Relaxed structures: Im-3m Mo(110) on Pm-3m KHgF3(110)

4 cells of Mo(110) on 1 of KHgF3(110), with [1-10] along [001]; the film is strained by +1.3% and +1.3% in the plane and −0.9% along its normal. The learned potential PET-MAD placed the film on the substrate, for up to three pairs of terminations. DFT then relaxed up to 6 Å on each side of the interface, with the rest of the substrate held and the rest of the film rigid, and the same atoms of each slab alone.

The interface (21 F, 7 Hg, 7 K and 24 Mo atoms), relaxed in r2SCAN+rVV10:
59
Lattice="4.5102 0 0 0 6.3784 0 0 0 48" pbc="T T F"
F 2.228 4.516 7.252
Hg 2.228 2.753 8.335
K 4.494 5.486 8.482
F 2.233 0.726 8.947
F 4.484 2.789 9.035
F 2.209 4.4 10.15
Hg 2.244 0.018 11.198
F 4.497 0.139 11.441
K 4.488 3.283 11.605
F 2.255 1.595 12.855
F 2.255 4.784 12.855
K 0 0 14.449
F 0 3.189 14.449
Hg 2.255 3.189 14.449
F 2.255 1.595 16.044
F 2.255 4.784 16.044
F 0 0 17.639
Hg 2.255 0 17.639
K 0 3.189 17.639
F 2.255 1.595 19.233
F 2.255 4.784 19.233
K 0 0 20.828
F 0 3.189 20.828
Hg 2.255 3.189 20.828
F 2.255 1.595 22.422
F 2.255 4.784 22.422
K 4.259 3.081 23.654
F 0.06 0.334 23.807
Hg 2.295 6.363 24.038
F 2.434 1.782 25.539
F 2.792 4.803 25.602
K 0.07 0.386 26.462
Hg 2.494 3.245 27.45
F 2.262 0.185 28.24
F 0.129 5.013 28.272
Mo 1.191 4.064 29.897
Mo 3.48 5.877 29.884
Mo 1.208 0.953 29.998
Mo 3.482 2.612 30.025
Mo 1.216 5.739 32.047
Mo 3.476 0.988 32.092
Mo 1.21 2.556 32.095
Mo 3.474 4.193 32.055
Mo 1.219 0.951 34.281
Mo 3.469 2.595 34.286
Mo 1.217 4.147 34.271
Mo 3.47 5.779 34.269
Mo 3.472 0.975 36.477
Mo 1.217 2.57 36.477
Mo 3.472 4.165 36.477
Mo 1.217 5.759 36.477
Mo 1.218 0.972 38.686
Mo 3.473 2.566 38.686
Mo 1.218 4.161 38.686
Mo 3.473 5.755 38.686
Mo 3.47 0.974 40.771
Mo 1.215 2.569 40.771
Mo 3.47 4.164 40.771
Mo 1.215 5.758 40.771

The slab of Pm-3m KHgF3(110) alone (21 F, 7 Hg and 7 K atoms), relaxed in r2SCAN+rVV10:
35
Lattice="4.5102 0 0 0 6.3784 0 0 0 34.56" pbc="T T F"
F 2.228 4.516 6.891
Hg 2.228 2.753 7.974
K 4.494 5.486 8.121
F 2.233 0.726 8.586
F 4.484 2.789 8.674
F 2.209 4.4 9.79
Hg 2.244 0.018 10.838
F 4.497 0.139 11.08
K 4.488 3.283 11.245
F 2.255 1.595 12.494
F 2.255 4.784 12.494
K 0 0 14.089
F 0 3.189 14.089
Hg 2.255 3.189 14.089
F 2.255 1.595 15.684
F 2.255 4.784 15.684
F 0 0 17.278
Hg 2.255 0 17.278
K 0 3.189 17.278
F 2.255 1.595 18.873
F 2.255 4.784 18.873
K 0 0 20.467
F 0 3.189 20.467
Hg 2.255 3.189 20.467
F 2.255 1.595 22.062
F 2.255 4.784 22.062
K 4.496 2.928 23.304
F 4.502 0.023 23.481
Hg 2.247 6.336 23.702
F 2.24 1.948 24.776
F 4.491 3.593 25.847
F 2.235 5.65 25.945
K 4.489 0.871 26.44
Hg 2.236 3.613 26.532
F 2.234 1.874 27.648

The strained slab of Im-3m Mo(110) alone (24 Mo atoms), relaxed in r2SCAN+rVV10:
24
Lattice="4.5102 0 0 0 6.3784 0 0 0 24" pbc="T T F"
Mo 1.207 0.961 6.598
Mo 3.462 2.556 6.598
Mo 1.207 4.151 6.598
Mo 3.462 5.745 6.598
Mo 3.463 0.962 8.687
Mo 1.208 2.557 8.687
Mo 3.463 4.151 8.687
Mo 1.208 5.746 8.687
Mo 1.208 0.962 10.895
Mo 3.463 2.556 10.895
Mo 1.208 4.151 10.895
Mo 3.463 5.745 10.895
Mo 3.463 0.962 13.094
Mo 1.208 2.557 13.094
Mo 3.463 4.151 13.094
Mo 1.208 5.746 13.094
Mo 1.208 0.959 15.303
Mo 3.464 2.553 15.303
Mo 1.208 4.148 15.303
Mo 3.464 5.742 15.303
Mo 3.461 0.961 17.388
Mo 1.206 2.556 17.388
Mo 3.461 4.151 17.388
Mo 1.206 5.745 17.388
